Relaxed surfaces of InAlO3 (Pnma)

Miller indices refer to the conventional cell with roughly a = 14.2 Å, b = 3.3 Å, c = 5.1 Å. A slab's termination, or an adsorbate's site, needn't be the most stable one. Unless it was free, the lattice is the bulk crystal's, which may come from another functional.

A (100) slab (4 Al, 4 In and 12 O atoms), relaxed in r2SCAN:
20
Lattice="3.3036 0 0 0 5.0706 0 0 0 26.9316" pbc="T T F"
O 0.826 2.229 7.217
Al 2.478 2.774 7.678
O 2.478 4.495 7.972
In 0.826 0.492 8.764
O 2.478 1.88 9.279
O 0.826 4.467 10.632
In 2.478 3.044 11.076
O 0.826 1.976 11.865
Al 0.826 0.289 12.314
O 2.478 4.645 12.669
O 0.826 0.425 14.263
Al 2.478 4.782 14.618
O 2.478 3.095 15.067
In 0.826 2.027 15.856
O 2.478 0.604 16.3
O 0.826 3.191 17.652
In 2.478 4.579 18.167
O 0.826 0.576 18.96
Al 0.826 2.296 19.254
O 2.478 2.842 19.714
